Relaxed surfaces of ZnB6N6 (P-62m)

Miller indices refer to the conventional cell with roughly a = 8.7 Å, c = 13.6 Å. A slab's termination, or an adsorbate's site, needn't be the most stable one. Unless it was free, the lattice is the bulk crystal's, which may come from another functional.

A (0001) slab (36 B, 36 N and 6 Zn atoms), relaxed in r2SCAN with the first 30 atoms held:
78
Lattice="8.6583 0 0 -4.3291 7.4983 0 0 0 24.2142" pbc="T T F"
B 0 0 10.411
N 1.443 0 10.412
B 4.328 0 10.415
N 5.772 0 10.411
N -0.722 1.25 10.412
N 3.608 1.25 10.412
B 2.166 1.251 10.413
B 6.492 1.251 10.413
B 0 2.501 10.413
N 1.443 2.5 10.411
B 4.329 2.499 10.417
N 5.772 2.499 10.412
B -2.164 3.748 10.415
N -0.721 3.749 10.412
N 3.608 3.749 10.412
B 2.165 3.751 10.415
N -2.886 4.999 10.411
B 0 4.999 10.417
N 1.443 4.999 10.412
B 4.329 4.997 10.413
B -2.163 6.248 10.413
N -0.722 6.248 10.412
B 2.163 6.247 10.413
N 3.608 6.248 10.412
Zn 1.726 0 13.828
Zn 5.628 0 13.828
Zn -0.863 1.495 13.828
Zn 1.515 2.624 13.828
Zn -2.814 4.874 13.828
Zn 3.466 6.003 13.828
N 0 0 6.974
B 1.443 0 6.976
N 4.329 0 6.973
B 5.772 0 6.976
B -0.722 1.25 6.976
N 2.165 1.25 6.974
B 3.608 1.25 6.975
N 6.494 1.25 6.974
N 0 2.499 6.974
B 1.443 2.499 6.976
N 4.329 2.499 6.973
B 5.772 2.499 6.975
N -2.165 3.749 6.973
B -0.722 3.749 6.975
N 2.165 3.749 6.973
B 3.608 3.749 6.975
B -2.886 4.999 6.976
N 0 4.999 6.973
B 1.443 4.999 6.975
N 4.329 4.999 6.974
N -2.165 6.249 6.974
B -0.721 6.249 6.975
N 2.165 6.249 6.974
B 3.608 6.249 6.976
B 0 0 17.236
N 1.443 0 17.236
B 4.328 0 17.23
N 5.772 0 17.238
N -0.722 1.25 17.236
N 3.608 1.25 17.234
B 2.166 1.251 17.233
B 6.492 1.251 17.233
B 0 2.501 17.233
N 1.443 2.5 17.238
B 4.329 2.499 17.228
N 5.772 2.499 17.234
B -2.164 3.748 17.23
N -0.721 3.749 17.234
N 3.608 3.749 17.234
B 2.165 3.75 17.23
N -2.886 4.999 17.238
B 0 4.999 17.228
N 1.443 4.999 17.234
B 4.329 4.997 17.233
B -2.163 6.248 17.233
N -0.722 6.249 17.234
B 2.163 6.248 17.233
N 3.608 6.249 17.236
